Relaxed structures: P-6m2 MoP(10-11) on R-3c Ti2O3(11-20)

6 cells of MoP(10-11) on 2 of Ti2O3(11-20), with [11-2-3] along [1-100]; the film is strained by +2.5% and −3.7% in the plane and +0.6% along its normal. The learned potential PET-MAD placed the film on the substrate, for up to three pairs of terminations. DFT then relaxed up to 6 Å on each side of the interface, with the rest of the substrate held and the rest of the film rigid, and the same atoms of each slab alone.

The interface (36 Mo, 60 O, 36 P and 40 Ti atoms), relaxed in r2SCAN+rVV10:
172
Lattice="-4.7541 7.4246 0 -6.1454 -7.4246 0 0 0 38.4" pbc="T T F"
O -5.623 -1.861 7.024
O -4.927 5.563 7.024
O -3.956 -4.398 7.201
O -7.281 0.684 7.203
O -1.831 0.684 7.203
O -3.261 3.027 7.201
Ti -4.158 -2.623 7.852
Ti -7.084 -1.089 7.851
Ti -1.634 -1.089 7.851
Ti -3.463 4.801 7.852
Ti -7.662 -4.9 8.066
Ti -9.026 1.185 8.065
Ti -3.576 1.185 8.065
Ti -6.967 2.524 8.066
O -9.049 -0.717 8.648
O -3.599 -0.717 8.648
O -7.641 -2.998 8.651
O -6.945 4.427 8.651
O -5.968 -5.571 8.833
O -5.273 1.854 8.833
O -4.868 -3.016 9.628
O -6.378 -0.698 9.627
O -0.928 -0.698 9.627
O -7.996 1.856 9.579
O -2.546 1.856 9.579
O -4.172 4.409 9.628
Ti -6.728 -2.562 10.422
Ti -9.966 -1.154 10.422
Ti -4.516 -1.154 10.422
Ti -6.033 4.862 10.422
Ti -4.93 -4.863 10.492
Ti -6.313 1.148 10.492
Ti -0.864 1.148 10.492
Ti -4.234 2.561 10.492
O -6.755 -4.372 11.26
O -9.936 0.661 11.259
O -4.487 0.661 11.259
O -6.06 3.052 11.26
O -8.347 -1.857 11.386
O -2.897 -1.857 11.386
O -5.622 -1.856 12.03
O -4.926 5.568 12.03
O -3.995 -4.401 12.189
O -7.253 0.688 12.189
O -1.803 0.688 12.189
O -3.299 3.024 12.189
Ti -7.599 -4.866 12.99
Ti -3.996 -2.559 12.99
Ti -7.251 -1.154 12.99
Ti -1.802 -1.154 12.99
Ti -9.098 1.154 12.99
Ti -3.648 1.154 12.99
Ti -6.904 2.559 12.99
Ti -3.3 4.866 12.99
O -9.099 -0.68 13.736
O -3.655 -0.68 13.746
O -7.596 -3.027 13.767
O -6.91 4.396 13.763
O -5.958 -5.557 13.929
O -5.299 1.842 13.942
O -8.011 1.852 14.589
O -2.57 1.862 14.564
O -4.882 -3.004 14.747
O -6.342 -0.686 14.706
O -0.87 -0.697 14.684
O -4.207 4.411 14.709
Ti -6.767 -2.564 15.548
Ti -9.899 -1.08 15.516
Ti -4.489 -1.061 15.527
Ti -0.949 1.141 15.498
Ti -4.185 2.557 15.504
Ti -6.08 4.843 15.512
Ti -4.852 -4.872 15.581
Ti -6.462 1.122 15.609
O -6.763 -4.429 16.206
O -8.316 -1.751 16.158
O -2.864 -1.691 16.165
O -9.954 0.694 16.27
O -4.573 0.719 16.307
O -6.088 2.991 16.256
O -4.888 5.59 17.012
O -5.625 -1.831 17.119
O -1.905 0.765 17.176
O -3.479 2.992 17.241
O -4.056 -4.458 17.347
O -7.274 0.692 17.32
Ti -7.637 -4.814 18.045
Ti -1.672 -1.028 18.059
Ti -6.902 2.68 18.142
Ti -4.143 -2.599 18.218
O -7 4.591 18.209
O -7.817 -2.985 18.254
Ti -9.067 1.091 18.335
Ti -3.716 1.219 18.273
Ti -3.61 4.723 18.259
Ti -7.104 -1.128 18.412
O -3.553 -0.705 18.534
O -6.077 -5.684 18.604
O -9.062 -0.864 18.561
O -5.45 1.82 19.045
P -5.294 5.724 20.431
Mo -6.464 -5.213 20.538
Mo -2.684 -0.388 20.46
P -2.735 2.001 20.477
Mo -4.856 3.326 20.474
Mo -8.941 -1.5 20.61
Mo -6.871 0.938 20.559
P -7.031 -2.894 20.725
Mo -4.672 -2.861 20.676
P -7.382 3.304 20.679
P -5.082 -0.554 20.785
P -9.259 0.823 20.929
Mo -6.805 4.853 22.524
Mo -4.803 7.313 22.546
Mo -6.521 -1.359 22.63
Mo -4.431 1.125 22.578
Mo -8.806 2.404 22.632
Mo -2.388 3.585 22.552
P -2.475 -0.248 22.9
P -4.835 3.453 22.872
P -6.555 -5.213 22.978
P -4.526 -2.699 23.025
P -8.991 -1.511 22.99
P -6.862 0.976 22.971
Mo -6.008 -3.643 24.723
Mo -3.945 -1.138 24.71
Mo -8.388 0.073 24.715
Mo -1.928 1.308 24.688
Mo -6.337 2.574 24.688
Mo -4.316 5.005 24.69
P -10.849 -0.076 25.004
P -4.379 1.188 25.014
P -2.334 3.64 25.016
P -6.759 4.893 25.013
P -6.419 -1.31 25.052
P -8.788 2.4 25.061
Mo -5.531 -5.929 26.796
Mo -3.482 -3.454 26.796
Mo -7.908 -2.217 26.796
Mo -1.434 -0.979 26.796
Mo -5.859 0.258 26.796
Mo -3.811 2.733 26.796
P -5.956 -3.609 27.157
P -3.907 -1.135 27.157
P -8.333 0.103 27.157
P -1.859 1.34 27.157
P -6.284 2.578 27.157
P -4.236 5.053 27.157
Mo -7.458 -4.501 28.895
Mo -5.409 -2.026 28.895
Mo -9.835 -0.789 28.895
Mo -3.361 0.449 28.895
Mo -7.786 1.686 28.895
Mo -5.738 4.161 28.895
P -5.521 -5.887 29.257
P -3.473 -3.412 29.257
P -7.898 -2.175 29.257
P -1.424 -0.937 29.257
P -5.85 0.3 29.257
P -3.801 2.775 29.257
Mo -5.005 -4.283 30.898
Mo -2.957 -1.809 30.898
Mo -7.382 -0.571 30.898
Mo -0.908 0.666 30.898
Mo -5.334 1.904 30.898
Mo -3.285 4.379 30.898
P -7.425 -4.413 31.408
P -5.377 -1.938 31.408
P -9.802 -0.7 31.408
P -3.328 0.537 31.408
P -7.754 1.774 31.408
P -5.705 4.249 31.408

The slab of R-3c Ti2O3(11-20) alone (60 O and 40 Ti atoms), relaxed in r2SCAN+rVV10:
100
Lattice="-4.7541 7.4246 0 -6.1454 -7.4246 0 0 0 25.6" pbc="T T F"
O -5.623 -1.861 6.836
O -4.927 5.563 6.836
O -3.956 -4.398 7.013
O -7.281 0.684 7.014
O -1.831 0.684 7.014
O -3.261 3.027 7.013
Ti -4.158 -2.623 7.663
Ti -7.084 -1.089 7.663
Ti -1.634 -1.089 7.663
Ti -3.463 4.801 7.663
Ti -7.662 -4.9 7.878
Ti -9.026 1.185 7.876
Ti -3.576 1.185 7.876
Ti -6.967 2.524 7.878
O -7.641 -2.998 8.463
O -9.049 -0.717 8.46
O -3.599 -0.717 8.46
O -6.945 4.427 8.463
O -5.968 -5.571 8.645
O -5.273 1.854 8.645
O -4.868 -3.016 9.439
O -6.378 -0.698 9.438
O -0.928 -0.698 9.438
O -7.996 1.856 9.391
O -2.546 1.856 9.391
O -4.172 4.409 9.439
Ti -6.728 -2.562 10.233
Ti -9.966 -1.154 10.233
Ti -4.516 -1.154 10.233
Ti -6.033 4.862 10.233
Ti -4.93 -4.863 10.303
Ti -6.313 1.148 10.303
Ti -0.864 1.148 10.303
Ti -4.234 2.561 10.303
O -6.755 -4.372 11.071
O -9.936 0.661 11.07
O -4.487 0.661 11.07
O -6.06 3.052 11.071
O -8.347 -1.857 11.197
O -2.897 -1.857 11.197
O -5.622 -1.856 11.841
O -4.926 5.568 11.841
O -3.995 -4.401 12.001
O -7.253 0.688 12.001
O -1.803 0.688 12.001
O -3.299 3.024 12.001
Ti -7.599 -4.866 12.801
Ti -3.996 -2.559 12.801
Ti -7.251 -1.154 12.801
Ti -1.802 -1.154 12.801
Ti -9.098 1.154 12.801
Ti -3.648 1.154 12.801
Ti -6.904 2.559 12.801
Ti -3.3 4.866 12.801
O -7.587 -3.023 13.582
O -9.109 -0.69 13.582
O -3.659 -0.69 13.582
O -6.892 4.402 13.582
O -5.971 -5.569 13.756
O -5.276 1.856 13.756
O -8.001 1.856 14.403
O -2.551 1.856 14.403
O -4.844 -3.03 14.546
O -6.403 -0.683 14.546
O -0.954 -0.683 14.546
O -4.148 4.395 14.546
Ti -6.681 -2.587 15.31
Ti -10.016 -1.126 15.31
Ti -4.566 -1.126 15.31
Ti -5.985 4.838 15.31
Ti -4.851 -4.889 15.384
Ti -6.397 1.176 15.384
Ti -0.947 1.176 15.384
Ti -4.155 2.536 15.384
O -6.729 -4.409 16.152
O -8.348 -1.857 16.215
O -2.899 -1.857 16.215
O -9.969 0.696 16.152
O -4.519 0.696 16.152
O -6.033 3.015 16.152
O -5.624 -1.856 16.922
O -4.928 5.568 16.922
O -3.961 -4.39 17.095
O -7.286 0.677 17.095
O -1.837 0.677 17.095
O -3.265 3.035 17.095
Ti -3.921 -2.497 17.767
Ti -7.327 -1.216 17.767
Ti -1.877 -1.216 17.767
Ti -3.225 4.928 17.767
Ti -7.472 -4.814 17.96
Ti -9.226 1.102 17.96
Ti -3.776 1.102 17.96
Ti -6.776 2.61 17.96
O -7.647 -3.04 18.622
O -9.05 -0.673 18.622
O -3.6 -0.673 18.622
O -6.951 4.385 18.622
O -5.971 -5.569 18.727
O -5.276 1.856 18.727

The strained slab of P-6m2 MoP(10-11) alone (36 Mo and 36 P atoms), relaxed in r2SCAN+rVV10:
72
Lattice="-4.7541 7.4246 0 -6.1454 -7.4246 0 0 0 24" pbc="T T F"
Mo -6.69 -5.262 6.636
P -7.073 -2.911 6.579
Mo -4.643 -2.789 6.636
Mo -9.067 -1.55 6.636
P -5.024 -0.437 6.58
Mo -2.594 -0.313 6.635
P -9.45 0.801 6.581
Mo -7.019 0.923 6.636
P -2.975 2.039 6.58
P -7.401 3.275 6.582
Mo -4.97 3.399 6.636
P -5.353 5.751 6.582
Mo -4.227 -5.035 8.584
Mo -2.178 -2.56 8.584
Mo -6.604 -1.323 8.584
Mo -0.13 -0.085 8.584
Mo -4.555 1.152 8.584
Mo -2.507 3.627 8.584
P -6.667 -5.179 8.933
P -4.619 -2.704 8.933
P -9.044 -1.467 8.934
P -2.57 -0.229 8.933
P -6.996 1.007 8.933
P -4.947 3.482 8.933
Mo -6.13 -3.61 10.699
Mo -4.081 -1.136 10.699
Mo -8.507 0.102 10.699
Mo -2.033 1.339 10.699
Mo -6.458 2.577 10.699
Mo -4.41 5.052 10.699
P -4.164 -4.993 11.014
P -2.115 -2.518 11.014
P -6.541 -1.28 11.014
P -0.067 -0.043 11.014
P -4.493 1.194 11.014
P -2.444 3.669 11.014
Mo -5.673 -5.897 12.785
Mo -3.624 -3.422 12.785
Mo -8.05 -2.185 12.785
Mo -1.576 -0.947 12.785
Mo -6.001 0.29 12.785
Mo -3.953 2.765 12.785
P -6.098 -3.577 13.146
P -4.049 -1.102 13.146
P -8.475 0.135 13.146
P -2.001 1.373 13.146
P -6.426 2.61 13.146
P -4.378 5.085 13.146
Mo -7.6 -4.469 14.884
Mo -5.551 -1.994 14.884
Mo -9.977 -0.756 14.884
Mo -3.503 0.481 14.884
Mo -7.928 1.718 14.884
Mo -5.88 4.193 14.884
P -5.663 -5.855 15.246
P -3.615 -3.38 15.246
P -8.04 -2.143 15.246
P -1.566 -0.905 15.246
P -5.992 0.332 15.246
P -3.943 2.807 15.246
Mo -5.147 -4.251 16.887
Mo -3.099 -1.776 16.887
Mo -7.524 -0.539 16.887
Mo -1.05 0.698 16.887
Mo -5.476 1.936 16.887
Mo -3.427 4.411 16.887
P -7.567 -4.381 17.397
P -5.519 -1.906 17.397
P -9.945 -0.668 17.397
P -3.47 0.569 17.397
P -7.896 1.807 17.397
P -5.848 4.281 17.397
